Relaxed structures: Im-3m Li(100) on P4/mmm NbRu(101)

8 cells of Li(100) on 7 of NbRu(101), with [021] along [12-1]; the film is strained by +3.0% and −2.5% in the plane and +0.2% along its normal. The learned potential PET-MAD placed the film on the substrate, for up to three pairs of terminations. DFT then relaxed up to 6 Å on each side of the interface, with the rest of the substrate held and the rest of the film rigid, and the same atoms of each slab alone.

The interface (Li56Nb42Ru42), relaxed in r2SCAN+rVV10:
140
Lattice="-6.0773 4.559 0 -9.1159 -9.118 0 0 0 38.4" pbc="T T F"
Nb -12.154 -6.012 7.458
Nb -9.115 -6.012 7.458
Nb -6.076 -6.012 7.458
Nb -9.115 -1.453 7.458
Nb -6.076 -1.453 7.458
Nb -3.038 -1.453 7.458
Nb -6.076 3.106 7.458
Ru -13.668 -3.727 7.691
Ru -10.629 -3.727 7.691
Ru -7.59 -3.727 7.691
Ru -4.551 -3.727 7.691
Ru -7.59 0.832 7.691
Ru -4.551 0.832 7.691
Ru -1.513 0.832 7.691
Ru -10.636 -6.008 9.675
Ru -7.598 -6.008 9.675
Ru -10.636 -1.449 9.675
Ru -7.598 -1.449 9.675
Ru -4.559 -1.449 9.675
Ru -1.52 -1.449 9.675
Ru -4.559 3.11 9.675
Nb -9.114 -8.295 9.762
Nb -12.152 -3.736 9.762
Nb -9.114 -3.736 9.762
Nb -6.075 -3.736 9.762
Nb -9.114 0.823 9.762
Nb -6.075 0.823 9.762
Nb -3.036 0.823 9.762
Nb -12.155 -6.076 12.007
Nb -9.116 -6.076 12.007
Nb -6.077 -6.076 12.007
Ru -13.674 -3.796 12.007
Ru -10.635 -3.796 12.007
Ru -7.597 -3.796 12.007
Ru -4.558 -3.796 12.007
Nb -9.116 -1.517 12.007
Nb -6.077 -1.517 12.007
Nb -3.039 -1.517 12.007
Ru -7.597 0.763 12.007
Ru -4.558 0.763 12.007
Ru -1.519 0.763 12.007
Nb -6.077 3.042 12.007
Nb -9.118 -8.926 14.147
Nb -6.09 -4.381 14.146
Nb -9.126 0.18 14.143
Nb -6.083 0.184 14.146
Nb -3.041 0.19 14.144
Nb -12.159 -4.371 14.151
Nb -9.126 -4.377 14.15
Ru -10.634 -6.67 14.42
Ru -7.598 -6.673 14.424
Ru -10.64 -2.114 14.419
Ru -7.604 -2.113 14.41
Ru -4.564 -2.112 14.403
Ru -7.599 2.449 14.403
Ru -4.555 2.449 14.411
Nb -12.16 -6.686 16.515
Nb -9.125 -6.692 16.523
Ru -4.57 -4.421 16.546
Nb -6.089 -2.152 16.498
Nb -12.163 -2.14 16.523
Nb -9.129 -2.145 16.514
Nb -3.047 -2.137 16.492
Ru -7.608 0.141 16.533
Ru -4.565 0.142 16.533
Ru -1.525 0.147 16.544
Nb -6.083 2.438 16.498
Ru -13.678 -4.416 16.555
Ru -10.644 -4.416 16.565
Ru -7.611 -4.417 16.555
Ru -7.603 -6.685 18.64
Ru -7.601 -2.1 18.623
Ru -4.561 -2.107 18.613
Ru -7.611 2.42 18.613
Ru -4.567 2.411 18.624
Ru -10.645 -6.684 18.654
Ru -10.638 -2.125 18.654
Nb -9.085 -8.956 18.845
Nb -6.124 -4.415 18.846
Nb -2.982 0.145 18.797
Nb -9.193 0.163 18.799
Nb -6.088 0.153 18.75
Nb -12.162 -4.414 18.857
Nb -9.12 -4.398 18.856
Li -9.117 -6.633 20.825
Li -12.172 -2.158 20.82
Li -6.01 -2.224 20.797
Li -6.169 2.539 20.79
Li -12.262 -6.631 20.889
Li -9.011 -2.163 20.878
Li -3.055 -2.115 20.935
Li -4.601 0.145 21.134
Li -7.575 0.185 21.139
Li -10.553 -0.028 21.513
Li -1.608 0.343 21.497
Li -10.635 -4.377 21.628
Li -13.769 -4.298 21.736
Li -7.502 -4.478 21.756
Li -6.493 -1.183 23.245
Li -5.558 1.642 23.237
Li -9.203 -6.334 23.84
Li -12.007 -2.354 23.833
Li -3.687 -0.45 23.771
Li -8.374 0.924 23.762
Li -12.369 -5.785 23.922
Li -8.824 -2.87 23.905
Li -5.312 -3.651 24.038
Li -0.676 -0.452 24.048
Li -7.176 -4.901 25.907
Li -10.595 -4.331 25.907
Li -14.013 -3.761 25.907
Li -2.998 -2.052 25.907
Li -6.417 -1.482 25.907
Li -9.835 -0.912 25.907
Li -2.239 1.368 25.907
Li -5.657 1.937 25.907
Li -9.264 -6.323 27.595
Li -12.682 -5.753 27.595
Li -5.086 -3.473 27.595
Li -8.504 -2.904 27.595
Li -11.923 -2.334 27.595
Li -0.907 -0.624 27.595
Li -4.326 -0.054 27.595
Li -7.744 0.516 27.595
Li -7.172 -4.893 29.271
Li -10.59 -4.323 29.271
Li -14.009 -3.753 29.271
Li -2.994 -2.043 29.271
Li -6.412 -1.473 29.271
Li -9.831 -0.904 29.271
Li -2.234 1.376 29.271
Li -5.652 1.946 29.271
Li -9.259 -6.317 31.122
Li -12.678 -5.748 31.122
Li -5.081 -3.468 31.122
Li -8.499 -2.898 31.122
Li -11.918 -2.328 31.122
Li -0.903 -0.619 31.122
Li -4.321 -0.049 31.122
Li -7.74 0.521 31.122

The strained slab of Im-3m Li(100) alone (Li56), relaxed in r2SCAN+rVV10:
56
Lattice="-6.0773 4.559 0 -9.1159 -9.118 0 0 0 24" pbc="T T F"
Li -9.267 -6.313 6.664
Li -12.681 -5.739 6.668
Li -5.083 -3.461 6.654
Li -8.506 -2.892 6.66
Li -11.927 -2.327 6.658
Li -0.903 -0.615 6.662
Li -4.324 -0.037 6.658
Li -7.743 0.527 6.666
Li -7.172 -4.888 8.559
Li -10.594 -4.315 8.563
Li -14.013 -3.748 8.566
Li -3 -2.035 8.56
Li -6.412 -1.471 8.558
Li -9.84 -0.903 8.56
Li -2.236 1.377 8.564
Li -5.654 1.95 8.565
Li -9.266 -6.313 10.292
Li -12.681 -5.747 10.291
Li -5.087 -3.467 10.292
Li -8.504 -2.895 10.289
Li -11.926 -2.326 10.294
Li -0.91 -0.619 10.292
Li -4.329 -0.048 10.294
Li -7.749 0.521 10.286
Li -7.178 -4.894 11.997
Li -10.596 -4.324 11.997
Li -14.014 -3.754 11.997
Li -2.999 -2.044 11.997
Li -6.418 -1.474 11.997
Li -9.836 -0.904 11.997
Li -2.24 1.375 11.997
Li -5.658 1.945 11.997
Li -9.265 -6.315 13.685
Li -12.684 -5.746 13.685
Li -5.087 -3.466 13.685
Li -8.505 -2.896 13.685
Li -11.924 -2.326 13.685
Li -0.909 -0.617 13.685
Li -4.327 -0.047 13.685
Li -7.746 0.523 13.685
Li -7.173 -4.885 15.361
Li -10.591 -4.316 15.361
Li -14.01 -3.746 15.361
Li -2.995 -2.036 15.361
Li -6.413 -1.466 15.361
Li -9.832 -0.896 15.361
Li -2.235 1.383 15.361
Li -5.654 1.953 15.361
Li -9.26 -6.31 17.211
Li -12.679 -5.74 17.211
Li -5.082 -3.461 17.211
Li -8.501 -2.891 17.211
Li -11.919 -2.321 17.211
Li -0.904 -0.611 17.211
Li -4.322 -0.041 17.211
Li -7.741 0.529 17.211
